Relaxed structures from a DFT study of Be on Ga's site at the Ga core of the 30° Shockley partial in GaAs (F-43m)

They can include metastable forms and reference structures, such as a clean host or a free molecule. Learned potentials proposed many of the starting structures, and made any amorphous part.

The defect in the perfect supercell (As288BeGa287, charge -1), relaxed in r2SCAN:
576
Lattice="20.8284 -19.6372 0 20.8284 19.6372 0 0 0 16.0337" pbc="T T T"
As 20.826 -17.184 0
Ga 23.14 -16.364 -0.001
As 16.2 -13.912 0
As 23.144 -13.909 0
Ga 18.513 -13.092 0
Ga 25.459 -13.088 -0.001
As 11.571 -10.637 0
As 18.515 -10.637 0
As 25.462 -10.634 -0.001
Ga 13.885 -9.818 0
Ga 20.83 -9.818 0
As 13.886 -7.363 0
As 20.832 -7.363 0
Ga 9.255 -6.545 0
Ga 16.201 -6.544 0
Ga 23.149 -6.547 -0.001
As 9.255 -4.09 0
As 16.201 -4.089 0
As 23.147 -4.091 0
Ga 4.623 -3.273 0
Ga 11.57 -3.27 0
Ga 18.516 -3.27 0
As 4.626 -0.818 0
As 11.57 -0.815 0
As 18.515 -0.816 0
As 25.461 -0.821 -0.001
As 39.337 -0.824 -0.001
Ga 6.94 0.003 0
Ga 13.885 0.005 0
Ga 20.831 0.001 0
Ga 41.649 -0.003 -0.001
As 34.714 2.448 -0.001
As 6.943 2.458 0
As 13.885 2.459 0
As 20.829 2.455 0
As 27.774 2.451 0
Ga 9.257 3.281 -0.001
Ga 16.199 3.281 0
Ga 23.145 3.272 0
Ga 30.09 3.267 -0.001
Ga 37.026 3.268 -0.001
As 9.26 5.734 -0.001
As 23.143 5.727 0
As 30.087 5.724 0
Ga 25.457 6.544 0
Ga 32.4 6.544 0
Ga 18.511 6.552 0
As 25.456 8.999 0
Ga 20.821 9.819 0
Ga 27.77 9.817 0
As 20.821 12.274 -0.001
As 27.769 12.273 0
Ga 23.134 13.09 0
As 23.138 15.546 0
Ga 33.582 -6.564 1.945
Ga 19.669 -16.366 2.004
As 19.672 -13.91 2.004
As 26.615 -13.908 2.003
Ga 15.043 -13.093 2.004
Ga 21.986 -13.091 2.004
As 15.043 -10.637 2.004
As 21.988 -10.636 2.004
As 28.933 -10.633 2.001
Ga 10.413 -9.819 2.004
Ga 17.358 -9.818 2.004
Ga 24.305 -9.817 2.002
As 10.413 -7.363 2.005
As 17.358 -7.363 2.004
As 24.311 -7.363 2.001
As 31.252 -7.359 1.992
Ga 12.728 -6.544 2.005
Ga 19.674 -6.545 2.004
Ga 26.633 -6.549 1.994
As 5.783 -4.091 2.004
As 12.728 -4.089 2.004
As 19.674 -4.09 2.004
As 26.623 -4.093 2.002
As 33.555 -4.103 1.992
Ga 8.097 -3.271 2.004
Ga 15.043 -3.27 2.004
Ga 21.99 -3.273 2.004
Ga 28.943 -3.282 1.994
Ga 35.865 -3.285 1.995
As 1.153 -0.82 2.003
As 8.098 -0.816 2.004
As 15.043 -0.815 2.004
As 21.988 -0.818 2.004
As 28.934 -0.825 2.002
As 35.869 -0.825 2.001
Ga 3.466 0 2.004
Ga 10.413 0.005 2.004
Ga 17.358 0.004 2.004
Ga 24.305 -0.002 2.003
Ga 31.253 -0.018 1.994
Ga 38.18 -0.005 2.003
As 31.246 2.443 2.001
As 3.47 2.455 2.004
As 10.414 2.459 2.003
As 17.357 2.458 2.004
As 24.302 2.453 2.004
As 38.184 2.452 2.004
Ga 5.784 3.276 2.004
Ga 12.728 3.282 2.003
Ga 19.672 3.275 2.004
Ga 26.618 3.27 2.004
Ga 33.558 3.267 2.002
As 12.728 5.734 2.001
As 19.67 5.729 2.004
As 26.615 5.725 2.005
As 33.557 5.724 2.004
Ga 21.984 6.546 2.004
Ga 28.929 6.543 2.005
Ga 8.102 6.552 2.002
Ga 15.039 6.566 1.998
As 15.032 9.019 1.988
As 21.983 9.001 2.004
As 28.928 8.999 2.005
Ga 10.423 9.828 1.994
Ga 17.348 9.825 2.003
Ga 24.296 9.818 2.004
As 17.335 12.276 1.988
As 24.296 12.273 2.004
Ga 19.65 13.088 1.998
Ga 26.609 13.091 2.004
As 19.664 15.544 2.002
Ga 21.976 16.361 2.003
As 20.827 -17.184 4.008
Ga 23.14 -16.364 4.008
As 16.2 -13.911 4.008
As 23.143 -13.909 4.008
Ga 18.514 -13.092 4.008
Ga 25.458 -13.089 4.008
As 11.571 -10.638 4.008
As 18.515 -10.636 4.008
As 25.46 -10.635 4.008
Ga 13.886 -9.819 4.008
Ga 20.831 -9.818 4.008
Ga 27.778 -9.818 4.005
As 13.886 -7.363 4.009
As 20.834 -7.363 4.008
As 27.78 -7.364 4.006
Ga 30.1 -6.551 3.998
Ga 9.254 -6.545 4.009
Ga 16.201 -6.544 4.009
Ga 23.152 -6.546 4.005
As 9.255 -4.09 4.008
As 16.201 -4.089 4.009
As 23.148 -4.092 4.008
As 30.091 -4.095 4.006
As 37.024 -4.095 4.005
Ga 4.623 -3.273 4.008
Ga 11.57 -3.27 4.008
Ga 18.516 -3.27 4.008
Ga 25.466 -3.277 4.006
Ga 32.41 -3.285 3.998
As 4.625 -0.818 4.008
As 11.57 -0.815 4.008
As 18.515 -0.815 4.009
As 25.462 -0.821 4.008
As 32.403 -0.827 4.006
As 39.339 -0.821 4.008
Ga 6.939 0.002 4.008
Ga 13.885 0.005 4.008
Ga 20.831 0.001 4.008
Ga 27.779 -0.006 4.006
Ga 34.715 -0.007 4.006
As 6.942 2.456 4.008
As 13.885 2.459 4.008
As 20.829 2.455 4.008
As 27.775 2.45 4.008
As 34.714 2.451 4.008
Ga 9.256 3.278 4.008
Ga 16.199 3.282 4.007
Ga 23.145 3.272 4.008
Ga 30.09 3.265 4.006
Ga 37.027 3.27 4.008
As 9.258 5.731 4.008
As 16.196 5.736 4.003
As 23.142 5.727 4.009
As 30.087 5.722 4.008
Ga 18.512 6.55 4.008
Ga 25.457 6.544 4.009
Ga 32.4 6.543 4.008
Ga 11.573 6.554 4.007
As 11.573 9.005 4.005
As 18.51 9.003 4.006
As 25.455 8.999 4.009
Ga 13.889 9.826 4.003
Ga 20.823 9.82 4.008
Ga 27.77 9.817 4.009
As 13.879 12.277 3.991
As 20.818 12.274 4.004
As 27.768 12.273 4.009
Ga 16.194 13.085 4.003
Ga 23.133 13.09 4.007
As 23.138 15.545 4.008
Ga 18.507 16.359 4.007
Ga 20.824 19.635 4.008
Ga 19.669 -16.366 6.013
As 19.671 -13.91 6.013
As 26.615 -13.908 6.013
Ga 15.043 -13.093 6.013
Ga 21.986 -13.091 6.013
As 15.043 -10.637 6.013
As 21.988 -10.636 6.013
As 28.932 -10.635 6.012
Ga 10.413 -9.819 6.013
Ga 17.358 -9.818 6.013
Ga 24.304 -9.818 6.012
As 10.413 -7.363 6.013
As 17.36 -7.363 6.013
As 24.306 -7.363 6.012
As 31.246 -7.363 6.012
Ga 33.564 -6.551 6.012
Ga 12.728 -6.544 6.013
Ga 19.677 -6.545 6.013
Ga 26.624 -6.548 6.012
As 5.782 -4.091 6.013
As 12.728 -4.089 6.013
As 19.674 -4.09 6.013
As 26.62 -4.093 6.012
As 33.557 -4.095 6.012
Ga 8.096 -3.271 6.013
Ga 15.043 -3.269 6.013
Ga 21.991 -3.274 6.012
Ga 28.939 -3.28 6.012
Ga 35.871 -3.28 6.012
As 1.154 -0.819 6.013
As 8.098 -0.817 6.013
As 15.043 -0.815 6.013
As 21.989 -0.819 6.012
As 28.933 -0.823 6.012
As 35.87 -0.823 6.013
Ga 3.467 0 6.013
Ga 10.412 0.004 6.013
Ga 17.357 0.006 6.013
Ga 24.306 -0.003 6.012
Ga 31.249 -0.008 6.012
Ga 38.182 -0.004 6.013
As 31.245 2.449 6.013
As 3.47 2.455 6.013
As 10.413 2.458 6.013
As 17.355 2.461 6.013
As 24.303 2.453 6.013
As 38.184 2.452 6.013
Ga 5.784 3.275 6.013
Ga 12.728 3.279 6.013
Ga 19.671 3.276 6.013
Ga 26.618 3.269 6.013
Ga 33.559 3.269 6.013
As 12.728 5.732 6.012
As 19.669 5.729 6.013
As 26.615 5.725 6.013
As 33.557 5.725 6.013
Ga 8.102 6.55 6.013
Ga 21.984 6.547 6.013
Ga 28.93 6.541 6.013
Ga 15.043 6.553 6.012
As 15.04 9.005 6.012
As 21.982 9.001 6.013
As 28.928 8.998 6.013
Ga 10.421 9.82 6.012
Ga 17.355 9.82 6.012
Ga 24.296 9.818 6.013
As 17.351 12.274 6.012
As 24.293 12.273 6.013
Ga 19.664 13.089 6.013
Ga 26.607 13.091 6.013
As 19.667 15.544 6.013
Ga 21.979 16.362 6.013
As 20.827 -17.184 8.017
Ga 23.14 -16.364 8.017
As 16.2 -13.911 8.017
As 23.143 -13.909 8.017
Ga 18.514 -13.092 8.017
Ga 25.458 -13.089 8.017
As 11.571 -10.637 8.017
As 18.515 -10.636 8.017
As 25.46 -10.635 8.017
Ga 13.885 -9.818 8.017
Ga 20.831 -9.818 8.017
Ga 27.777 -9.818 8.019
As 13.886 -7.363 8.017
As 20.834 -7.363 8.018
As 27.78 -7.364 8.018
Ga 30.099 -6.551 8.025
Ga 9.254 -6.545 8.017
Ga 16.201 -6.544 8.017
Ga 23.152 -6.547 8.019
As 9.255 -4.09 8.017
As 16.201 -4.089 8.017
As 23.148 -4.092 8.017
As 30.091 -4.095 8.018
As 37.024 -4.095 8.02
Ga 4.623 -3.273 8.017
Ga 11.57 -3.27 8.017
Ga 18.516 -3.27 8.016
Ga 25.466 -3.277 8.018
Ga 32.409 -3.284 8.025
As 4.625 -0.818 8.017
As 11.57 -0.815 8.017
As 18.515 -0.815 8.016
As 25.462 -0.821 8.017
As 32.402 -0.826 8.018
As 39.339 -0.821 8.018
Ga 6.939 0.002 8.017
Ga 13.885 0.005 8.017
Ga 20.831 0.001 8.017
Ga 27.779 -0.006 8.019
Ga 34.715 -0.007 8.02
As 6.942 2.456 8.017
As 13.885 2.459 8.017
As 20.829 2.455 8.017
As 27.775 2.45 8.017
As 34.714 2.451 8.018
Ga 9.256 3.278 8.017
Ga 16.199 3.282 8.018
Ga 23.145 3.272 8.017
Ga 30.091 3.265 8.02
Ga 37.027 3.27 8.018
As 9.258 5.731 8.018
As 16.196 5.736 8.021
As 23.142 5.727 8.017
As 30.087 5.722 8.018
Ga 18.512 6.55 8.018
Ga 25.457 6.544 8.017
Ga 32.4 6.544 8.017
Ga 11.573 6.554 8.018
As 11.573 9.005 8.02
As 18.51 9.003 8.019
As 25.455 8.999 8.017
Ga 13.889 9.826 8.021
Ga 20.823 9.82 8.018
Ga 27.77 9.817 8.017
As 13.879 12.277 8.033
As 20.818 12.274 8.021
As 27.768 12.273 8.017
Ga 16.193 13.085 8.021
Ga 23.133 13.09 8.019
As 23.138 15.545 8.018
Ga 18.506 16.359 8.018
Ga 20.823 19.635 8.017
Ga 19.669 -16.366 10.022
As 19.671 -13.91 10.021
As 26.615 -13.908 10.022
Ga 15.042 -13.093 10.022
Ga 21.986 -13.091 10.022
As 15.043 -10.637 10.021
As 21.988 -10.636 10.021
As 28.933 -10.633 10.024
Ga 10.413 -9.819 10.021
Ga 17.357 -9.818 10.021
Ga 24.304 -9.818 10.023
As 10.413 -7.363 10.021
As 17.358 -7.363 10.021
As 24.311 -7.363 10.024
As 31.251 -7.358 10.031
Ga 12.727 -6.544 10.021
Ga 19.674 -6.545 10.021
Ga 26.633 -6.549 10.03
As 5.783 -4.091 10.021
As 12.728 -4.089 10.021
As 19.673 -4.09 10.021
As 26.622 -4.093 10.023
As 33.554 -4.102 10.031
Ga 8.097 -3.271 10.021
Ga 15.043 -3.27 10.021
Ga 21.99 -3.274 10.021
Ga 28.942 -3.282 10.031
Ga 35.864 -3.284 10.03
As 1.153 -0.82 10.022
As 8.098 -0.816 10.021
As 15.043 -0.815 10.021
As 21.988 -0.818 10.021
As 28.934 -0.825 10.023
As 35.869 -0.825 10.024
Ga 3.466 0 10.021
Ga 10.412 0.005 10.021
Ga 17.358 0.004 10.021
Ga 24.305 -0.003 10.021
Ga 31.253 -0.017 10.031
Ga 38.18 -0.005 10.023
As 31.246 2.443 10.024
As 3.47 2.455 10.021
As 10.414 2.459 10.022
As 17.357 2.458 10.021
As 24.302 2.453 10.021
As 38.184 2.452 10.022
Ga 5.784 3.276 10.021
Ga 12.728 3.282 10.022
Ga 19.672 3.275 10.021
Ga 26.617 3.27 10.021
Ga 33.558 3.268 10.023
As 12.728 5.734 10.023
As 19.67 5.729 10.021
As 26.615 5.726 10.021
As 33.557 5.725 10.021
Ga 21.984 6.546 10.021
Ga 28.929 6.543 10.021
Ga 8.102 6.552 10.022
Ga 15.039 6.565 10.027
As 15.032 9.018 10.036
As 21.983 9.001 10.022
As 28.928 8.999 10.021
Ga 10.422 9.828 10.03
Ga 17.347 9.825 10.022
Ga 24.297 9.818 10.021
As 17.336 12.277 10.036
As 24.295 12.273 10.022
Ga 19.651 13.089 10.027
Ga 26.609 13.091 10.021
As 19.664 15.544 10.024
Ga 21.977 16.361 10.022
Ga 33.581 -6.563 10.079
As 20.826 -17.185 12.026
Ga 23.14 -16.364 12.026
As 16.2 -13.912 12.026
As 23.144 -13.909 12.026
Ga 18.513 -13.092 12.026
Ga 25.459 -13.088 12.026
As 11.571 -10.637 12.025
As 18.515 -10.637 12.025
As 25.462 -10.635 12.026
Ga 13.885 -9.818 12.025
Ga 20.83 -9.818 12.025
Ga 27.779 -9.813 12.031
As 13.885 -7.363 12.025
As 20.831 -7.363 12.025
As 27.797 -7.361 12.032
Ga 9.254 -6.545 12.025
Ga 16.2 -6.544 12.025
Ga 23.149 -6.547 12.026
As 9.255 -4.09 12.025
As 16.2 -4.089 12.025
As 23.147 -4.092 12.025
As 30.099 -4.101 12.028
As 37.018 -4.101 12.033
Ga 4.623 -3.273 12.025
Ga 11.57 -3.27 12.025
Ga 18.516 -3.27 12.025
Ga 25.465 -3.277 12.027
As 4.626 -0.818 12.026
As 11.57 -0.815 12.025
As 18.515 -0.816 12.025
As 25.461 -0.821 12.025
As 32.406 -0.845 12.033
As 39.337 -0.824 12.027
Ga 6.94 0.003 12.026
Ga 13.885 0.005 12.025
Ga 20.831 0.001 12.025
Ga 27.779 -0.006 12.027
Ga 34.711 -0.01 12.031
As 34.714 2.448 12.026
As 6.943 2.458 12.026
As 13.885 2.459 12.026
As 20.829 2.455 12.025
As 27.774 2.451 12.025
Ga 9.257 3.281 12.026
Ga 16.199 3.281 12.025
Ga 23.145 3.272 12.025
Ga 30.089 3.267 12.026
Ga 37.026 3.268 12.027
As 9.26 5.734 12.026
As 16.197 5.734 12.027
As 23.143 5.727 12.025
As 30.086 5.724 12.025
Ga 25.457 6.544 12.025
Ga 32.4 6.544 12.025
Ga 11.573 6.565 12.027
Ga 18.512 6.552 12.025
As 11.577 9.013 12.033
As 18.509 9.004 12.026
As 25.456 8.999 12.026
Ga 20.821 9.819 12.025
Ga 27.769 9.817 12.025
Ga 13.879 9.886 12.036
As 20.82 12.273 12.027
As 27.769 12.273 12.025
Ga 16.133 13.075 12.036
Ga 23.134 13.09 12.026
As 23.138 15.545 12.026
Ga 18.496 16.356 12.028
Ga 20.821 19.634 12.026
Ga 30.131 -6.563 12.074
Ga 32.431 -3.313 12.075
As 13.808 12.327 12.156
Ga 19.665 -16.369 14.03
As 19.67 -13.913 14.03
As 26.62 -13.902 14.029
Ga 15.042 -13.093 14.03
Ga 21.984 -13.092 14.03
As 15.043 -10.637 14.03
As 21.986 -10.637 14.029
As 28.948 -10.62 14.029
Ga 10.413 -9.819 14.03
Ga 17.357 -9.818 14.03
Ga 24.302 -9.818 14.029
Ga 31.257 -9.752 14.029
As 10.413 -7.363 14.03
As 17.358 -7.363 14.029
As 24.306 -7.364 14.029
As 31.395 -7.311 14.029
Ga 26.627 -6.551 14.029
Ga 12.727 -6.544 14.03
Ga 19.674 -6.545 14.029
Be 33.555 -6.547 14.028
As 33.557 -4.256 14.029
As 5.783 -4.091 14.03
As 12.728 -4.089 14.03
As 19.673 -4.09 14.029
As 26.622 -4.095 14.029
Ga 8.097 -3.271 14.03
Ga 15.043 -3.27 14.03
Ga 21.99 -3.273 14.029
Ga 28.944 -3.284 14.029
Ga 35.812 -3.311 14.029
As 1.154 -0.819 14.03
As 8.098 -0.816 14.03
As 15.043 -0.815 14.03
As 21.988 -0.818 14.029
As 28.934 -0.825 14.029
As 35.861 -0.844 14.029
Ga 3.467 0.001 14.03
Ga 10.413 0.005 14.03
Ga 17.358 0.005 14.029
Ga 24.305 -0.002 14.029
Ga 31.252 -0.011 14.029
Ga 38.17 -0.015 14.03
As 31.245 2.448 14.029
As 38.181 2.445 14.03
As 3.472 2.457 14.03
As 10.414 2.459 14.029
As 17.356 2.459 14.029
As 24.302 2.453 14.029
Ga 5.786 3.28 14.029
Ga 12.728 3.283 14.029
Ga 19.672 3.276 14.029
Ga 26.617 3.27 14.029
Ga 33.557 3.269 14.029
As 12.729 5.734 14.03
As 19.67 5.729 14.029
As 26.615 5.726 14.03
As 33.557 5.725 14.03
Ga 21.984 6.547 14.03
Ga 28.929 6.543 14.03
Ga 8.108 6.564 14.029
Ga 15.04 6.565 14.029
As 15.032 9.013 14.029
As 21.983 9.001 14.03
As 28.928 8.999 14.03
Ga 17.344 9.827 14.029
Ga 24.296 9.818 14.03
As 17.341 12.278 14.029
As 24.295 12.273 14.03
Ga 19.652 13.088 14.03
Ga 26.609 13.091 14.03
As 19.664 15.544 14.03
Ga 21.976 16.362 14.03
As 13.808 12.327 15.901
Ga 27.779 -9.813 16.027
As 27.797 -7.361 16.026
Ga 30.131 -6.563 15.984
As 30.1 -4.102 16.03
As 37.017 -4.102 16.025
Ga 25.465 -3.277 16.031
Ga 32.431 -3.312 15.983
As 32.406 -0.845 16.026
Ga 27.779 -0.006 16.031
Ga 34.711 -0.01 16.028
As 16.197 5.734 16.032
Ga 11.573 6.565 16.032
As 11.577 9.013 16.024
As 18.509 9.004 16.032
Ga 13.879 9.887 16.021
Ga 16.132 13.074 16.021
Ga 18.496 16.356 16.032
